Relaxed point defects in TeO2 (P41212)

Each is one defect in a periodic cell, named by the atoms that it adds and removes. Nearby atoms may have rearranged, and its site needn't be the most stable one. Unless it was free, the lattice is the bulk crystal's, which may come from another functional.

One Te vacancy (O48Te23), relaxed in r2SCAN:
71
Lattice="-4.8447 -4.8447 -7.7038 -4.8447 -4.8447 7.7038 4.8447 19.3789 0" pbc="T T T"
Te -2.577 2.607 -5.779
Te -2.586 7.464 -5.781
O -1.118 8.866 -5.334
O -4.258 -3.774 -5.04
O -3.721 3.131 -4.374
O 1.075 12.966 -4.373
Te -5.128 -5.062 -4.032
O -3.456 -1.446 -4
Te 0.023 9.444 -3.918
Te -5.041 -0.052 -3.733
O -1.435 11.032 -3.644
O -6.365 -3.64 -3.348
O -1.541 1.05 -3.323
O -1.727 6.037 -3.297
O -0.746 13.374 -2.473
O -0.663 3.606 -2.381
O -0.65 8.495 -2.448
O -5.608 -1.203 -2.321
Te -2.374 11.833 -2.243
Te -2.157 2.211 -1.814
Te -2.25 7.146 -1.807
Te 2.522 16.759 -1.817
O -3.624 0.645 -1.404
O 1.204 10.448 -1.398
O 1.17 15.182 -1.398
O -3.519 5.558 -1.339
O -1.427 11.151 -0.753
O -0.993 6.577 -0.538
O -5.938 -3.056 -0.428
O -6.075 1.812 -0.427
O -1.149 1.751 -0.395
O 3.617 16.124 -0.431
Te -4.721 0.128 0.034
Te -4.666 4.968 0.049
Te 0.046 9.882 -0.024
Te -4.755 -4.735 0.058
Te 0.207 4.909 0.067
O -2.981 8.452 0.381
O -3.293 -1.293 0.503
O 1.76 8.566 0.51
O 1.785 13.474 0.534
O -3.018 3.71 0.567
O -8.179 -6.262 0.821
O 0.52 11.125 1.328
O -4.102 1.262 1.412
O 0.757 6.075 1.447
O -4.179 6.096 1.476
O -4.266 -3.694 1.572
Te -2.634 -2.355 1.919
Te -2.465 2.486 1.88
Te -2.586 7.495 1.861
Te -7.502 -7.217 2.287
O -1.47 -0.664 2.346
O -1.279 9.07 2.445
O -5.964 -5.686 2.516
O -6.111 -0.615 2.474
O -1.156 4.105 2.514
O -3.683 -1.806 3.39
O -3.575 2.977 3.368
O 1.275 13.025 3.417
Te -5.036 -0.083 3.915
Te -0.154 9.535 3.878
Te -0.175 14.235 4.064
O -1.847 6.017 4.427
O -1.826 10.816 4.42
O 1.076 15.129 5.124
O -0.665 8.411 5.289
O -0.616 13.04 5.38
Te -2.213 2.222 5.829
Te -2.331 7.168 5.839
O -3.368 0.484 6.424
